Relaxed structures from a DFT study of one N2 molecule in densified amorphous SiO2

They can include metastable forms, forms that only their symmetry keeps from distorting, and reference structures, such as a clean host or a free molecule. Many lattices were held, and may come from another functional. Learned potentials proposed many of the starting structures, and made any amorphous part.

A cell of the film with one added N2 (2 N, 80 O and 40 Si atoms), relaxed in r2SCAN+rVV10:
122
Lattice="11.391 0.0781 -0.3964 0.078 11.807 0.0343 -0.3978 0.0346 11.3801" pbc="T T T"
Si 10.937 3.844 -0.203
Si 6.998 1.058 -0.124
Si 2.347 4.925 0.144
O 3.012 8.891 0.098
Si 4.119 0.884 0.161
O 11.235 2.316 0.272
Si 6.592 4.01 0.274
O 7.709 5.192 0.275
O 7.326 2.567 0.376
Si 10.652 10.671 0.367
Si 4.412 9.605 0.526
O 0.855 10.318 0.686
O 3.988 11.164 0.652
O 2.317 6.313 0.981
O 9.853 9.412 0.98
O 2.885 3.795 1.148
O 10.443 4.62 1.149
O 7.15 11.753 1.094
O 10.193 0.123 1.269
O 4.361 1.758 1.507
O 5.526 4.121 1.491
Si 10.776 1.575 1.643
Si 4.192 3.307 1.94
O 5.02 8.985 1.893
O 8.778 7.414 2.215
O 9.66 2.489 2.389
O 6.305 6.647 2.421
Si 9.257 8.945 2.408
Si 9.784 4.102 2.547
Si 2.322 6.776 2.539
Si 7.133 11.306 2.646
O 1.283 8.023 2.664
O 8.35 4.813 2.76
O 8.005 9.924 2.82
Si 7.82 6.329 2.94
Si 5.259 7.785 2.947
O 0.623 1.323 3.053
O 3.797 7.144 3.09
O 5.604 11.179 3.204
O 2.981 0.332 3.392
O 7.756 0.719 3.42
O 3.911 3.565 3.506
O 1.989 5.503 3.492
O 10.466 8.924 3.507
O 0.964 10.571 3.736
O 10.714 4.419 3.831
Si 1.454 0.271 3.942
Si 0.696 8.973 3.861
Si 4.282 11.35 4.121
Si 2.887 4.476 4.387
O 5.876 8.257 4.391
O 7.869 6.579 4.536
O 3.615 9.939 4.602
Si 8.004 0.759 5.004
O 1.764 3.531 5.062
O 1.528 8.427 5.159
O 9.485 0.228 5.343
O 4.556 0.365 5.437
Si 6.839 7.434 5.435
O 1.41 0.692 5.51
Si 0.23 3.859 5.472
O 3.765 5.223 5.516
O 7.687 2.195 5.685
O 11.041 2.576 5.744
O 7.107 11.447 5.7
Si 2.797 9.204 5.799
O 5.983 6.408 6.324
O 9.999 7.097 6.331
O 7.717 8.407 6.402
O 5.76 3.774 6.45
O 10.05 9.722 6.539
Si 5.769 11.773 6.548
O 0.294 5.036 6.584
Si 4.975 5.183 6.586
O 3.953 8.339 6.576
Si 0.605 1.344 6.765
Si 9.93 11.307 6.782
O 2.121 10.18 6.918
Si 6.743 2.607 6.955
Si 9.248 8.384 6.954
Si 10.554 5.787 7.101
O 5.417 10.432 7.328
O 5.943 1.271 7.435
O 9.419 4.657 7.351
O -0.151 0.132 7.543
N 1.985 6.989 7.78
Si 4.726 9.06 7.813
O 8.81 11.593 7.923
O 1.41 2.063 7.992
O 4.409 5.323 8.095
O 7.592 3.088 8.239
O 3.08 0.212 8.419
Si 2.473 10.551 8.459
O 11.024 6.276 8.579
O 5.79 8.189 8.632
O 9.361 8.269 8.585
O 3.697 2.901 8.74
Si 8.577 4.277 8.676
N 2.2 7.216 8.847
O 3.607 9.495 8.887
Si 2.663 1.686 8.95
O 7.741 5.607 9.121
Si 4.089 4.353 9.339
Si 10.377 7.411 9.549
Si 8.418 11.268 9.454
O 7.406 10.03 9.574
O 1.322 10.337 9.569
O 9.476 3.83 9.952
Si 6.402 8.855 9.991
O 7.663 0.748 10.104
O 2.912 5.017 10.229
O 9.791 10.927 10.223
O 5.394 4.164 10.26
O 2.518 1.486 10.581
Si 7.905 6.299 10.59
O 0.162 8.206 10.602
O 5.09 1.032 10.664
O 9.483 6.704 10.711
O 7.075 7.652 10.797
Si 1.172 9.433 10.925
O 5.249 9.5 10.894
O 0.481 4.523 11.038

A cell of the film with one added N2 (2 N, 80 O and 40 Si atoms), relaxed in r2SCAN+rVV10:
122
Lattice="11.391 0.0781 -0.3964 0.078 11.807 0.0343 -0.3978 0.0346 11.3801" pbc="T T T"
Si 7.026 1.066 -0.158
Si 10.926 4.011 -0.091
Si 4.148 0.883 0.132
Si 2.364 5.016 0.114
O 3.004 8.928 0.118
Si 6.602 4.044 0.234
O 7.347 2.599 0.269
O 7.714 5.234 0.251
O 11.306 2.511 0.4
Si 10.637 10.701 0.367
Si 4.424 9.605 0.529
O 4.032 11.169 0.641
O 0.848 10.393 0.683
O 2.954 3.838 1.031
O 2.404 6.372 0.999
O 10.164 0.241 1.134
O 9.898 9.466 1.08
O 7.154 11.802 1.105
O 10.435 4.762 1.268
O 4.37 1.766 1.47
O 5.58 4.107 1.492
Si 10.768 1.643 1.651
Si 4.215 3.32 1.881
O 5.021 8.982 1.898
O 8.714 7.45 2.188
O 9.65 2.539 2.417
O 6.251 6.645 2.459
Si 9.229 8.959 2.452
Si 9.758 4.151 2.619
Si 2.321 6.797 2.562
O 1.229 7.997 2.686
Si 7.111 11.336 2.654
O 8.305 4.832 2.783
O 7.992 9.962 2.843
Si 7.784 6.353 2.937
Si 5.234 7.81 2.988
O 0.596 1.283 3.051
O 3.757 7.215 3.175
O 5.586 11.166 3.207
O 2.973 0.264 3.337
O 3.889 3.548 3.44
O 7.695 0.75 3.456
O 1.991 5.489 3.465
O 10.414 8.877 3.573
O 0.915 10.534 3.712
Si 1.45 0.22 3.892
O 10.663 4.442 3.927
Si 0.64 8.942 3.885
Si 4.266 11.324 4.127
Si 2.885 4.448 4.346
O 5.875 8.283 4.421
O 7.885 6.626 4.525
O 3.599 9.915 4.628
Si 7.964 0.733 5.039
O 1.757 3.507 5.012
O 1.474 8.42 5.19
O 9.45 0.179 5.311
O 4.536 0.355 5.438
O 1.467 0.658 5.447
Si 6.841 7.435 5.444
Si 0.249 3.843 5.499
O 3.785 5.166 5.472
O 11.082 2.538 5.744
O 7.074 11.413 5.738
O 7.686 2.159 5.753
Si 2.762 9.177 5.812
O 5.985 6.372 6.287
O 9.992 7.017 6.341
O 7.72 8.374 6.438
O 5.753 3.74 6.517
O 10.064 9.657 6.474
O 0.384 5.013 6.618
Si 4.97 5.158 6.569
O 3.851 8.233 6.592
Si 5.721 11.727 6.574
Si 0.657 1.281 6.7
Si 9.95 11.241 6.722
Si 9.268 8.331 6.939
O 2.137 10.189 6.926
Si 6.74 2.572 7.019
Si 10.66 5.779 7.146
O 5.312 10.354 7.288
O -0.101 0.035 7.413
O 5.933 1.22 7.475
O 9.573 4.625 7.495
Si 4.651 8.965 7.807
O 1.509 1.965 7.907
O 8.87 11.528 7.904
O 4.362 5.36 8.051
O 7.619 3.088 8.278
O 3.185 0.159 8.451
Si 2.494 10.532 8.472
O 5.74 8.119 8.62
O 9.411 8.264 8.569
Si 8.605 4.277 8.736
O 3.693 2.937 8.752
Si 2.735 1.653 8.921
N 10.428 1.851 8.895
O -0.172 6.309 8.941
O 3.533 9.376 8.897
O 7.745 5.625 9.088
Si 4.042 4.42 9.315
O 7.315 10.026 9.441
Si 8.401 11.199 9.413
Si 10.455 7.439 9.531
N 11.017 1.226 9.601
O 1.331 10.397 9.582
Si 6.376 8.831 9.943
O 7.692 0.696 10.087
O 9.414 3.94 10.11
O 2.845 5.138 10.142
O 9.713 10.757 10.229
O 5.336 4.255 10.265
O 2.546 1.47 10.549
O 5.118 1.03 10.631
Si 7.941 6.32 10.554
O 0.197 8.25 10.627
O 9.534 6.699 10.658
O 7.14 7.691 10.755
Si 1.177 9.498 10.94
O 5.243 9.464 10.88
O 0.45 4.682 11.098

A cell of the film with one added N2 (2 N, 80 O and 40 Si atoms), relaxed in r2SCAN+rVV10:
122
Lattice="11.391 0.0781 -0.3964 0.078 11.807 0.0343 -0.3978 0.0346 11.3801" pbc="T T T"
Si 10.97 3.873 -0.199
Si 6.974 1.088 -0.119
Si 2.301 4.986 0.041
Si 4.113 0.846 0.136
O 3.018 8.888 0.125
Si 6.526 4.084 0.17
O 7.683 5.227 0.229
O 11.312 2.354 0.278
O 7.231 2.629 0.315
Si 10.669 10.712 0.368
Si 4.43 9.585 0.549
O 0.876 10.375 0.704
O 4.011 11.141 0.68
O 2.811 3.757 0.935
O 2.266 6.305 0.977
O 9.882 9.459 0.996
O 7.133 11.835 1.145
O 10.2 0.177 1.245
O 10.572 4.665 1.174
O 5.39 4.204 1.325
O 4.337 1.768 1.446
Si 10.811 1.612 1.634
Si 4.097 3.325 1.785
O 5.036 8.976 1.92
O 8.781 7.465 2.155
O 9.689 2.54 2.357
O 6.324 6.644 2.419
Si 9.26 8.983 2.403
Si 9.856 4.149 2.541
Si 2.293 6.785 2.526
O 8.442 4.895 2.688
O 1.28 8.052 2.657
Si 7.129 11.328 2.679
O 7.995 9.94 2.809
Si 7.858 6.379 2.908
O 3.789 7.112 3.046
Si 5.256 7.756 2.957
O 0.64 1.33 3.06
O 5.607 11.176 3.247
O 3.732 3.565 3.326
O 2.996 0.319 3.426
O 7.789 0.681 3.499
O 1.926 5.546 3.51
O 10.454 8.938 3.518
N 6.293 2.977 3.62
O 0.965 10.576 3.741
O 10.725 4.431 3.872
Si 0.683 8.983 3.865
Si 1.462 0.272 3.95
N 6.466 3.974 4.076
Si 4.29 11.34 4.171
Si 2.85 4.476 4.323
O 5.842 8.198 4.424
O 7.932 6.644 4.499
O 3.626 9.926 4.665
Si 8.002 0.688 5.087
O 1.775 3.533 5.069
O 1.5 8.42 5.166
O 9.499 0.183 5.381
O 3.869 5.147 5.376
Si 6.857 7.396 5.437
O 4.579 0.366 5.48
O 1.404 0.687 5.517
Si 0.252 3.868 5.503
O 7.69 2.103 5.814
O 11.052 2.587 5.771
Si 2.771 9.173 5.828
O 7.102 11.37 5.772
O 6.049 6.306 6.3
O 9.982 7.06 6.352
O 7.705 8.37 6.433
Si 4.98 5.127 6.548
O 5.714 3.68 6.619
O 0.366 5.064 6.592
O 3.854 8.23 6.622
O 10.048 9.695 6.583
Si 5.753 11.704 6.609
Si 0.604 1.333 6.775
Si 9.95 11.281 6.824
O 2.104 10.164 6.939
Si 9.24 8.352 6.978
Si 6.739 2.524 7.073
Si 10.647 5.81 7.138
O 5.322 10.342 7.314
O 5.954 1.171 7.543
O 9.568 4.643 7.47
O -0.131 0.116 7.564
Si 4.655 8.964 7.837
O 8.83 11.616 7.949
O 1.423 2.043 7.99
O 4.267 5.363 7.978
O 7.645 3.062 8.288
O 3.109 0.189 8.408
Si 2.473 10.536 8.475
O 9.368 8.247 8.609
Si 8.615 4.266 8.715
O 5.764 8.145 8.651
O 3.645 2.934 8.8
O -0.178 6.332 8.933
O 3.539 9.408 8.914
Si 2.668 1.662 8.95
O 7.771 5.613 9.089
Si 4.018 4.44 9.271
Si 10.441 7.431 9.548
O 7.367 10.063 9.525
Si 8.413 11.281 9.47
O 1.331 10.382 9.604
O 9.428 3.818 10.042
Si 6.408 8.857 9.973
O 5.374 4.292 10.134
O 2.873 5.188 10.142
O 7.678 0.755 10.152
O 9.786 10.914 10.226
O 5.083 0.986 10.635
O 2.495 1.406 10.565
Si 7.943 6.312 10.554
O 0.18 8.249 10.642
O 9.541 6.659 10.67
O 7.165 7.695 10.762
O 0.44 4.582 10.919
O 5.257 9.47 10.904
Si 1.19 9.474 10.955

A cell of the film with one added N2 (2 N, 80 O and 40 Si atoms), relaxed in r2SCAN+rVV10:
122
Lattice="11.391 0.0781 -0.3964 0.078 11.807 0.0343 -0.3978 0.0346 11.3801" pbc="T T T"
Si 10.848 3.799 -0.182
Si 7.018 1.109 -0.098
N 4.979 6.711 -0.094
Si 2.268 4.841 0.1
Si 4.154 0.911 0.158
Si 6.566 4.067 0.245
O 7.671 5.265 0.233
O 3.029 8.964 0.161
O 11.142 2.268 0.287
O 7.313 2.63 0.389
Si 10.636 10.67 0.398
Si 4.464 9.652 0.544
O 0.848 10.361 0.733
O 4.035 11.202 0.683
O 2.258 6.261 0.906
O 9.856 9.382 0.974
O 2.848 3.769 1.143
O 7.155 11.791 1.112
O 10.397 4.585 1.176
O 10.148 0.088 1.335
O 4.389 1.786 1.5
O 5.494 4.174 1.459
Si 10.744 1.543 1.683
Si 4.186 3.331 1.92
O 5.093 8.993 1.885
O 8.791 7.389 2.236
Si 9.26 8.925 2.407
O 9.659 2.463 2.465
O 6.321 6.633 2.454
Si 2.308 6.76 2.459
Si 9.763 4.08 2.588
O 1.277 8.012 2.624
Si 7.132 11.292 2.651
O 8.325 4.788 2.772
O 8.006 9.908 2.805
Si 5.267 7.774 2.938
O 0.636 1.291 3.036
Si 7.827 6.313 2.968
O 3.791 7.145 2.975
O 5.61 11.148 3.224
O 2.997 0.299 3.39
O 7.743 0.691 3.447
O 1.986 5.506 3.44
O 3.917 3.583 3.486
O 10.474 8.916 3.5
O 0.986 10.544 3.746
Si 0.705 8.947 3.843
Si 1.47 0.249 3.934
O 10.695 4.437 3.861
Si 4.293 11.33 4.145
Si 2.884 4.494 4.35
O 5.845 8.213 4.414
O 7.874 6.562 4.564
O 3.626 9.928 4.663
Si 7.983 0.741 5.029
O 1.768 3.543 5.028
O 1.532 8.383 5.139
O 9.483 0.259 5.357
O 4.58 0.38 5.435
O 1.428 0.693 5.496
Si 0.249 3.883 5.479
O 3.755 5.263 5.468
Si 6.83 7.406 5.459
O 7.636 2.187 5.67
O 11.073 2.6 5.762
Si 2.776 9.164 5.822
O 7.116 11.415 5.757
O 10.031 7.113 6.345
O 5.685 3.744 6.434
O 5.978 6.378 6.355
O 7.716 8.375 6.426
O 0.365 5.077 6.572
Si 4.932 5.174 6.572
O 3.885 8.26 6.626
O 10.006 9.75 6.562
Si 5.756 11.752 6.575
Si 0.633 1.348 6.755
Si 9.94 11.339 6.792
Si 6.702 2.605 6.941
O 2.075 10.131 6.936
Si 9.252 8.383 6.971
Si 10.662 5.84 7.126
O 5.319 10.407 7.312
O -0.116 0.128 7.524
O 5.95 1.25 7.462
O 9.546 4.708 7.451
Si 4.677 9.017 7.834
O 8.863 11.701 7.95
O 1.448 2.048 7.982
O 4.318 5.291 8.066
O 7.585 3.153 8.172
O 3.085 0.152 8.416
Si 2.443 10.508 8.472
O 5.819 8.231 8.637
O 9.405 8.264 8.601
O 3.773 2.809 8.677
Si 8.572 4.312 8.674
Si 2.699 1.638 8.928
O -0.158 6.321 8.941
O 3.542 9.413 8.91
O 7.734 5.651 9.093
Si 4.038 4.281 9.29
Si 10.461 7.43 9.549
O 7.409 10.129 9.501
Si 8.448 11.349 9.465
O 1.31 10.371 9.612
O 9.371 3.807 9.993
Si 6.451 8.937 9.968
O 7.709 0.819 10.148
O 2.761 4.819 10.131
O 5.341 4.168 10.237
O 9.792 10.95 10.254
N 4.052 7.043 10.354
O 2.551 1.482 10.564
Si 7.937 6.348 10.557
O 5.123 1.055 10.661
O 9.545 6.656 10.659
O 0.199 8.239 10.66
O 7.202 7.763 10.756
O 5.291 9.578 10.881
O 0.39 4.452 11.036
Si 1.184 9.484 10.98

A cell of the film with one added N2 (2 N, 80 O and 40 Si atoms), relaxed in r2SCAN+rVV10:
122
Lattice="11.6422 0.1301 0.0149 0.13 11.452 -0.1312 0.0149 -0.1336 11.8548" pbc="T T T"
O 8.406 1.807 0.008
Si 2.756 4.29 -0.012
O 10.113 4.649 -0.038
Si 9.214 5.996 0.125
O 0.276 7.156 0.187
Si 2.8 1.468 0.292
Si 11.322 3.619 0.277
O 7.647 5.667 0.336
O 10.315 11.391 0.463
O 4.066 0.515 0.597
O 3.139 5.702 0.696
O 3.203 2.96 0.821
Si 5.687 11.436 0.754
Si 6.719 4.495 0.991
Si 3.61 7.237 0.954
O 1.518 0.915 1.094
O 5.221 7.375 1.083
Si 6.335 8.535 1.305
Si 7.853 1.88 1.525
O 9.697 6.782 1.468
O 5.641 10.005 1.549
O 6.46 1.067 1.679
Si 11.286 7.05 1.687
O 7.684 3.452 1.775
O 11.245 3.291 1.867
Si 10.117 11.481 2.058
O 5.719 4.865 2.226
O 0.321 5.605 2.311
O 2.978 7.813 2.336
O 2.32 10.339 2.409
Si 1.344 0.243 2.536
O 9.02 1.308 2.487
O 7.22 8.078 2.577
O 9.392 10.216 2.745
O 11.571 11.521 2.731
O 11.505 8.199 2.784
Si 11.407 4.407 3.046
Si 2.793 9.094 3.314
O 1.837 1.287 3.671
Si 5.895 4.373 3.777
O 10.008 4.638 3.808
O 5.784 2.766 4.041
O 0.968 3.804 3.999
Si 7.629 7.938 4.14
O 4.15 9.557 4.064
O 7.361 4.773 4.303
O 8.834 6.876 4.394
Si 0.159 8.234 4.365
Si 9.385 10.176 4.379
O 1.679 8.785 4.451
O 11.015 2.078 4.576
Si 0.956 2.305 4.577
O 4.708 5.078 4.605
Si 8.832 5.276 4.705
O 8.06 9.367 4.755
O 5.418 0.278 4.897
O 10.708 9.418 4.929
O 9.153 0.224 5.099
O 6.403 7.493 5.066
Si 5.456 1.847 5.328
O 0.091 6.878 5.271
Si 4.553 10.55 5.279
O 2.31 5.519 5.606
Si 10.223 1.263 5.712
Si 3.875 5.724 5.809
O 4.025 2.274 5.946
O 4.045 7.341 5.899
O 3.238 11.286 5.903
O 1.528 2.176 6.065
O 9.048 4.873 6.268
Si 5.476 7.994 6.283
Si 1.06 6.177 6.382
O 5.314 9.603 6.377
O 11.373 0.422 6.464
Si 2.839 1.365 6.55
O 6.452 2.069 6.568
O 9.506 2.298 6.702
O 0.374 4.937 7.143
O 4.406 5.169 7.254
N 8.864 7.876 7.316
Si 9.141 3.713 7.403
O 1.53 7.24 7.511
O 0.605 9.637 7.608
O 5.948 7.279 7.68
N 9.778 7.37 7.696
Si 11.386 11.11 7.739
O 9.788 10.695 7.793
O 2.729 1.301 8.144
Si 6.774 2.184 8.148
O 7.781 3.447 8.227
Si 5.056 6.115 8.413
O 7.423 0.75 8.527
Si 1.249 8.482 8.503
O 10.181 4.071 8.579
Si 0.091 4.37 8.631
Si 8.623 11.09 8.859
O 0.324 0.489 8.977
O 0.985 3.081 9.009
Si 1.538 1.566 9.21
O 5.565 2.555 9.19
O 2.618 9.039 9.186
O 3.926 6.838 9.31
O 5.851 5.158 9.439
O 7.79 9.785 9.385
O 0.295 5.541 9.732
O 0.171 8.116 9.668
Si 3.772 8.276 10.029
O 5.207 9.038 9.994
O 9.49 0.286 10.059
Si 5.239 3.83 10.16
O 3.636 4.039 10.442
Si 11.34 6.962 10.531
Si 6.656 9.561 10.527
O 2.303 1.369 10.62
O 9.711 6.786 10.711
O 6.42 11.03 11.179
O 10.999 2.116 11.321
Si 9.821 1.004 11.416
O 3.225 8.041 11.539
O 5.943 3.668 11.618
O 1.151 3.963 11.713
O 7.164 8.571 11.74

A cell of the film with one added N2 (2 N, 80 O and 40 Si atoms), relaxed in r2SCAN+rVV10:
122
Lattice="11.6422 0.1301 0.0149 0.13 11.452 -0.1312 0.0149 -0.1336 11.8548" pbc="T T T"
O 8.388 1.868 0.019
Si 2.772 4.309 -0.013
O 10.123 4.645 -0.008
Si 9.211 5.987 0.12
O 0.266 7.096 0.144
N 0.918 9.729 0.219
Si 2.825 1.501 0.301
Si 11.336 3.615 0.302
O 7.646 5.662 0.34
O 10.226 11.418 0.471
O 4.067 0.513 0.587
O 3.138 5.717 0.71
Si 5.689 11.436 0.744
O 3.264 2.988 0.806
Si 3.625 7.25 0.944
Si 6.711 4.503 1.003
O 5.233 7.374 1.105
O 1.552 1.018 1.156
Si 6.345 8.54 1.301
O 9.69 6.809 1.442
Si 7.84 1.898 1.541
O 5.643 10.007 1.542
O 6.455 1.068 1.674
Si 11.283 7.046 1.66
O 7.663 3.465 1.811
O 11.256 3.287 1.894
Si 10.1 11.508 2.072
O 5.715 4.883 2.236
O 0.297 5.603 2.307
O 2.968 7.883 2.285
O 8.999 1.329 2.513
O 2.367 10.439 2.484
Si 1.353 0.318 2.58
O 7.249 8.099 2.565
O 11.443 0.115 2.838
O 11.517 8.199 2.751
O 9.403 10.226 2.755
Si 11.384 4.416 3.064
Si 2.805 9.13 3.31
O 1.823 1.348 3.73
Si 5.889 4.368 3.781
O 9.974 4.638 3.807
O 5.766 2.759 4.035
O 0.927 3.846 4.055
Si 7.627 7.94 4.133
O 4.169 9.537 4.08
O 7.342 4.761 4.344
Si 0.172 8.219 4.334
O 8.815 6.869 4.409
O 1.687 8.78 4.43
Si 9.399 10.161 4.386
O 10.996 2.099 4.603
Si 0.93 2.348 4.636
O 4.694 5.075 4.591
Si 8.815 5.273 4.729
O 8.076 9.351 4.775
O 5.417 0.274 4.918
O 10.727 9.4 4.915
O 6.367 7.511 5.02
O 9.151 0.208 5.104
O 0.111 6.848 5.22
Si 5.439 1.85 5.33
Si 4.55 10.544 5.292
O 2.327 5.465 5.64
Si 10.206 1.257 5.719
Si 3.889 5.698 5.823
O 4 2.27 5.934
O 4.04 7.316 5.934
O 3.224 11.281 5.894
O 1.508 2.193 6.121
O 9.053 4.878 6.294
Si 5.475 7.986 6.273
Si 1.056 6.148 6.351
O 5.302 9.593 6.394
O 11.364 0.415 6.457
Si 2.828 1.357 6.557
O 6.427 2.096 6.572
O 9.465 2.281 6.7
O 0.331 4.934 7.123
O 4.473 5.131 7.242
Si 9.132 3.698 7.411
O 1.518 7.228 7.461
O 6.011 7.256 7.642
O 0.625 9.65 7.61
Si 11.393 11.113 7.739
O 9.801 10.685 7.811
O 2.751 1.267 8.155
Si 6.764 2.182 8.15
O 7.776 3.441 8.242
Si 5.122 6.094 8.387
O 7.408 0.737 8.5
Si 1.241 8.454 8.466
O 10.195 4.008 8.58
Si 0.097 4.333 8.608
Si 8.622 11.098 8.854
O 0.318 0.519 8.958
O 1.03 3.078 8.987
Si 1.555 1.558 9.211
O 5.562 2.552 9.204
O 2.618 8.979 9.152
O 3.973 6.821 9.254
O 5.893 5.152 9.444
O 7.804 9.786 9.382
O 0.125 8.043 9.584
O 0.296 5.491 9.718
O 5.221 9.04 9.948
Si 3.802 8.249 9.979
O 9.463 0.341 10.051
Si 5.25 3.838 10.165
O 3.647 4.076 10.436
Si 11.32 6.91 10.493
Si 6.66 9.561 10.511
O 2.302 1.381 10.635
O 9.694 6.741 10.675
N 1.048 10.183 11.138
O 6.42 11.027 11.17
O 11.001 2.116 11.344
Si 9.786 1.041 11.419
O 3.275 8.012 11.493
O 5.94 3.672 11.629
O 1.168 3.951 11.732
O 7.155 8.567 11.725

A cell of the film with one added N2 (2 N, 80 O and 40 Si atoms), relaxed in r2SCAN+rVV10:
122
Lattice="11.6422 0.1301 0.0149 0.13 11.452 -0.1312 0.0149 -0.1336 11.8548" pbc="T T T"
Si 2.781 4.249 -0.028
Si 9.233 5.982 0.075
O 0.27 7.225 0.142
Si 2.804 1.429 0.249
Si 11.333 3.599 0.222
O 7.672 5.637 0.305
O 4.082 0.484 0.535
O 10.426 11.36 0.525
O 3.187 5.64 0.707
Si 5.699 11.395 0.705
O 3.205 2.912 0.803
O 1.522 0.852 1.039
Si 6.764 4.454 0.966
Si 3.658 7.177 0.954
O 5.27 7.338 1.081
Si 6.372 8.514 1.292
O 9.711 6.767 1.42
Si 7.888 1.821 1.481
O 5.642 9.971 1.509
O 6.479 1.03 1.622
Si 11.293 7.07 1.641
O 7.746 3.4 1.709
O 11.236 3.294 1.815
Si 10.161 11.458 2.103
O 5.78 4.805 2.217
O 0.345 5.616 2.227
O 3.015 7.77 2.322
O 2.342 10.299 2.36
Si 1.373 0.207 2.499
O 9.034 1.272 2.482
O 7.256 8.113 2.58
O 11.501 8.197 2.764
O 9.424 10.201 2.789
O 11.615 11.497 2.781
Si 11.435 4.423 2.976
Si 2.816 9.064 3.279
O 1.893 1.287 3.589
Si 5.963 4.333 3.773
O 10.058 4.662 3.775
O 1.021 3.812 3.889
O 4.162 9.547 4.029
O 5.892 2.729 4.069
Si 7.67 7.958 4.136
O 7.421 4.781 4.284
Si 0.179 8.221 4.342
O 8.887 6.906 4.35
O 1.701 8.765 4.416
Si 9.426 10.177 4.423
O 11.069 2.091 4.526
Si 1.01 2.319 4.479
O 4.742 5.016 4.572
Si 8.889 5.312 4.673
O 8.098 9.367 4.806
O 5.448 0.242 4.868
O 10.753 9.408 4.949
O 6.444 7.469 5.041
O 9.214 0.238 5.113
O 0.13 6.849 5.224
Si 4.562 10.534 5.248
Si 5.538 1.796 5.342
O 2.339 5.46 5.611
Si 10.281 1.307 5.688
Si 3.911 5.66 5.779
O 4.071 7.278 5.848
O 3.259 11.3 5.872
O 1.606 2.236 5.953
O 4.122 2.256 5.972
O 9.116 4.959 6.244
Si 5.488 7.951 6.24
O 5.301 9.553 6.329
Si 1.093 6.168 6.35
O 11.429 0.481 6.463
Si 2.867 1.392 6.497
O 6.552 1.933 6.579
O 9.566 2.376 6.645
O 0.372 4.964 7.135
O 4.471 5.114 7.216
Si 9.172 3.779 7.357
O 1.55 7.263 7.454
O 5.968 7.252 7.643
O 0.699 9.694 7.588
Si 11.424 11.13 7.716
O 9.831 10.696 7.757
O 2.644 1.371 8.076
Si 6.865 2.187 8.143
O 7.781 3.52 8.124
N 4.974 -0.028 8.4
Si 5.089 6.078 8.377
Si 1.278 8.491 8.466
O 7.632 0.852 8.644
O 10.171 4.124 8.572
Si 0.084 4.409 8.625
Si 8.7 11.045 8.878
O 0.298 0.518 8.981
O 0.954 3.114 9.016
Si 1.504 1.6 9.189
O 5.637 2.563 9.165
O 3.908 6.768 9.237
O 2.647 8.979 9.2
N 4.491 11.209 9.17
O 7.784 9.756 9.316
O 5.879 5.16 9.441
O 0.135 8.132 9.576
O 0.317 5.577 9.72
Si 3.8 8.178 10.016
O 5.284 8.848 10.021
Si 5.277 3.819 10.144
O 9.601 0.03 10.15
O 3.67 4.005 10.428
Si 11.335 7.002 10.492
Si 6.707 9.479 10.508
O 2.301 1.383 10.579
O 9.711 6.79 10.666
O 6.438 10.952 11.141
O 11.017 2.079 11.286
Si 9.896 0.906 11.425
O 3.254 7.946 11.522
O 5.972 3.637 11.601
O 1.172 3.943 11.68
O 10.152 4.506 11.741
O 7.242 8.538 11.748
O 8.472 1.559 11.827
